Relaxed structures from a DFT study of these cases:
- solid Co(C9H15O2)3 (C9H15O2 has SMILES CCCCC(C(C)=O)=C(C)[O-]); molecular crystal, 2 formula units per primitive cell
- gaseous Co(C9H15O2)3 (C9H15O2 has SMILES CCCCC(C(C)=O)=C(C)[O-]); 2 formula units per primitive cell

They can include metastable forms, forms that only their symmetry keeps from distorting, and reference structures, such as a clean host or a free molecule. Many lattices were held, and may come from another functional.

The crystal (Co(C9H15O2)3), relaxed in rev-vdW-DF2 with the lattice free:
{"group": "P-1", "cell": {"a": 7.762, "b": 11.777, "c": 15.188, "alpha": 82.81, "beta": 77.08, "gamma": 78.85}, "sites": [["C", "2i", 0.0084, 0.858, 0.7739], ["C", "2i", 0.0241, 0.2927, 0.5261], ["C", "2i", 0.04, 0.4978, 0.7945], ["C", "2i", 0.0513, 0.1597, 0.1314], ["C", "2i", 0.0696, 0.6383, 0.5474], ["C", "2i", 0.0754, 0.771, 0.9263], ["C", "2i", 0.0985, 0.4619, 0.1219], ["C", "2i", 0.1324, 0.1261, 0.7686], ["C", "2i", 0.1801, 0.3936, 0.816], ["C", "2i", 0.189, 0.8428, 0.9603], ["C", "2i", 0.1978, 0.8099, 0.7292], ["C", "2i", 0.2257, 0.1104, 0.0876], ["C", "2i", 0.2299, 0.2621, 0.495], ["C", "2i", 0.2625, 0.0082, 0.5322], ["C", "2i", 0.2741, 0.6144, 0.5185], ["C", "2i", 0.2798, 0.1235, 0.9856], ["C", "2i", 0.2873, 0.1848, 0.4171], ["C", "2i", 0.2905, 0.0637, 0.4363], ["C", "2i", 0.2912, 0.3379, 0.7302], ["C", "2i", 0.3009, 0.7711, 0.0256], ["C", "2i", 0.3316, 0.1199, 0.7595], ["C", "2i", 0.3361, 0.673, 0.2549], ["C", "2i", 0.3366, 0.2337, 0.3272], ["C", "2i", 0.3664, 0.3584, 0.308], ["C", "2i", 0.4083, 0.784, 0.2523], ["C", "2i", 0.4093, 0.2214, 0.7451], ["C", "2i", 0.448, 0.6779, 0.9799], ["Co", "2i", 0.3318, 0.0276, 0.253], ["H", "2i", 0.002, 0.2745, 0.0144], ["H", "2i", 0.0065, 0.6569, 0.4137], ["H", "2i", 0.0205, 0.5547, 0.5671], ["H", "2i", 0.0296, 0.5261, 0.2548], ["H", "2i", 0.0308, 0.6867, 0.6087], ["H", "2i", 0.0327, 0.4468, 0.0682], ["H", "2i", 0.0329, 0.7878, 0.451], ["H", "2i", 0.0527, 0.2059, 0.7965], ["H", "2i", 0.089, 0.0511, 0.8126], ["H", "2i", 0.099, 0.9158, 0.9952], ["H", "2i", 0.0996, 0.1215, 0.7022], ["H", "2i", 0.1077, 0.5703, 0.7594], ["H", "2i", 0.1114, 0.3282, 0.8619], ["H", "2i", 0.1188, 0.0218, 0.5652], ["H", "2i", 0.1653, 0.7011, 0.8883], ["H", "2i", 0.1724, 0.1111, 0.9533], ["H", "2i", 0.1836, 0.5281, 0.0935], ["H", "2i", 0.1861, 0.3802, 0.1382], ["H", "2i", 0.1972, 0.3276, 0.688], ["H", "2i", 0.1987, 0.6944, 0.2431], ["H", "2i", 0.2077, 0.8137, 0.6558], ["H", "2i", 0.2105, 0.7302, 0.0825], ["H", "2i", 0.2392, 0.7196, 0.7551], ["H", "2i", 0.24, 0.419, 0.3272], ["H", "2i", 0.2691, 0.42, 0.8546], ["H", "2i", 0.2782, 0.8823, 0.9022], ["H", "2i", 0.2842, 0.3437, 0.4759], ["H", "2i", 0.2882, 0.2203, 0.5534], ["H", "2i", 0.2922, 0.8615, 0.7428], ["H", "2i", 0.308, 0.2121, 0.9631], ["H", "2i", 0.3096, 0.9143, 0.5299], ["H", "2i", 0.3185, 0.5576, 0.4623], ["H", "2i", 0.3283, 0.6957, 0.4955], ["H", "2i", 0.3334, 0.6241, 0.3218], ["H", "2i", 0.3356, 0.0421, 0.5747], ["H", "2i", 0.3366, 0.5701, 0.5749], ["H", "2i", 0.3612, 0.8299, 0.0561], ["H", "2i", 0.3729, 0.4002, 0.6889], ["H", "2i", 0.3921, 0.6109, 0.956], ["H", "2i", 0.4012, 0.0612, 0.9617], ["H", "2i", 0.4195, 0.3753, 0.2351], ["H", "2i", 0.4197, 0.6161, 0.2036], ["H", "2i", 0.4616, 0.3758, 0.3466], ["H", "2i", 0.4656, 0.3677, 0.9734], ["H", "2i", 0.4664, 0.2824, 0.0793], ["O", "2i", 0.0839, 0.082, 0.2824], ["O", "2i", 0.2903, 0.8765, 0.2468], ["O", "2i", 0.3212, 0.9887, 0.3773], ["O", "2i", 0.3518, 0.0539, 0.1267], ["O", "2i", 0.3658, 0.1811, 0.2543], ["O", "2i", 0.4168, 0.015, 0.7674]]}

A free molecule (27 C, 1 Co, 45 H and 6 O atoms), relaxed in rev-vdW-DF2:
79
pbc="F F F"
H 3.352 -1.104 -2.433
H 2.227 -0.376 -3.598
H 1.838 -1.956 -2.843
H 0.778 3.483 0.976
H 1.433 3.789 -0.664
H 2.512 3.228 0.629
H 3.293 -1.667 2.677
H 2.687 -1.634 4.364
H 3.349 -0.158 3.632
H -1.859 1.482 4.544
H -2.042 -0.197 5.084
H -2.979 0.395 3.673
H -4.529 -0.036 -1.357
H -3.703 -0.608 -2.821
H -3.181 0.918 -2.038
H -1.128 -4.75 0.956
H -2.125 -4.964 -0.518
H -2.902 -4.534 1.019
H 2.982 5.229 -3.069
H 4.372 4.241 -2.565
H 4.412 5.098 -4.116
H 1.369 4.405 3.63
H 3.134 4.289 3.451
H 2.411 4.428 5.07
H -3.995 -4.126 -5.459
H -5.15 -5.453 -5.197
H -3.461 -5.625 -4.669
H 3.327 2.586 -1.422
H 3.608 1.181 -2.425
H 0.007 0.228 5.785
H 1.705 -0.011 5.42
H -4.191 -3.782 -0.712
H -4.723 -2.31 -1.491
H 3.929 2.644 -4.474
H 2.604 3.668 -5.034
H 2.061 2.031 3.149
H 3.118 2.042 4.574
H -5.518 -3.642 -3.493
H -4.984 -5.13 -2.708
H 1.362 3.231 -2.878
H 1.626 1.792 -3.857
H 1.152 2.352 6.066
H 0.086 2.49 4.661
H -2.624 -4.242 -2.638
H -3.158 -2.759 -3.421
O 0.756 -1.087 -0.914
O 0.321 1.168 0.674
O 1.249 -1.072 1.649
O -1.359 -0.242 2.062
O -1.629 -0.066 -0.532
O -0.779 -2.412 0.71
C 1.569 -0.299 -1.522
C 1.186 1.694 -0.119
C 1.396 -0.714 2.876
C -0.921 0.024 3.241
C -2.556 -0.832 -0.984
C -1.804 -2.907 0.114
C 1.835 1.05 -1.195
C 0.419 -0.09 3.683
C -2.708 -2.211 -0.719
C 2.285 -0.97 -2.674
C 1.492 3.137 0.219
C 2.762 -1.066 3.424
C -2.015 0.451 4.194
C -3.55 -0.099 -1.859
C -2 -4.379 0.404
C 3.76 4.537 -3.43
C 2.282 3.976 4.073
C -4.299 -4.915 -4.752
C 2.81 1.841 -2.047
C 0.788 0.468 5.044
C -3.847 -2.969 -1.373
C 3.132 3.328 -4.126
C 2.178 2.454 4.163
C -4.654 -4.324 -3.389
C 2.151 2.547 -3.245
C 1.004 1.996 5.03
C -3.494 -3.567 -2.745
Co -0.242 -0.619 0.602

A free molecule (27 C, 1 Co, 45 H and 6 O atoms), relaxed in rev-vdW-DF2:
79
pbc="F F F"
H 3.821 0.333 1.006
H 3.548 -1.39 0.68
H 2.87 -0.644 2.161
H -0.413 0.807 -3.545
H 1.032 -0.234 -3.737
H 1.23 1.509 -3.461
H 0.293 4.43 1.247
H -1.313 5.224 1.194
H -0.365 5.051 -0.295
H -4.693 1.927 -1.779
H -5.265 2.515 -0.203
H -5.011 0.759 -0.465
H -0.445 -4.306 0.985
H -1.364 -3.66 -0.408
H -2.215 -4.231 1.062
H -1.933 0.539 4.755
H -0.799 -0.764 5.21
H -2.52 -1.141 4.982
H 4.572 -4.12 -2.643
H 3.709 -3.735 -4.148
H 5.483 -3.619 -4.085
H -2.244 4.57 -5.121
H -2.145 2.809 -5.355
H -0.861 3.663 -4.469
H 2.913 -3.955 4.951
H 3.397 -2.245 4.863
H 3.144 -3.179 3.369
H 3.079 0.404 -2.705
H 3.928 0.021 -1.225
H -4.161 4.183 -1.052
H -2.935 5.197 -0.316
H -1.478 -3.004 4.565
H -1.656 -4.11 3.217
H 4.46 -1.324 -3.955
H 5.317 -1.706 -2.46
H -3.782 3.334 -3.524
H -2.389 2.449 -2.876
H 0.949 -2.415 5.404
H 1.183 -1.658 3.818
H 2.281 -1.986 -2.873
H 3.135 -2.371 -1.383
H -1.352 4.661 -2.206
H -2.826 5.488 -2.729
H 0.817 -3.918 2.734
H 0.449 -4.599 4.324
O 0.805 0.015 1.185
O -0.552 0.629 -1.178
O -0.541 2.237 0.903
O -2.741 0.723 0.199
O -1.218 -1.405 0.312
O -1.434 0.327 2.453
C 1.8 -0.128 0.384
C 0.6 0.413 -1.704
C -1.244 3.2 0.422
C -3.195 1.85 -0.219
C -1.245 -2.301 1.235
C -1.431 -0.759 3.139
C 1.776 0.032 -1.02
C -2.495 3.079 -0.226
C -1.252 -2.066 2.629
C 3.086 -0.483 1.098
C 0.614 0.632 -3.202
C -0.621 4.559 0.655
C -4.63 1.761 -0.692
C -1.321 -3.709 0.686
C -1.69 -0.52 4.611
C 4.56 -3.443 -3.512
C -1.949 3.623 -4.64
C 2.767 -3.016 4.393
C 3.036 -0.247 -1.816
C -3.072 4.291 -0.93
C -1.073 -3.242 3.569
C 4.438 -1.985 -3.07
C -2.697 3.41 -3.325
C 1.295 -2.607 4.371
C 3.166 -1.71 -2.27
C -2.445 4.534 -2.318
C 0.401 -3.669 3.728
Co -0.944 0.422 0.644
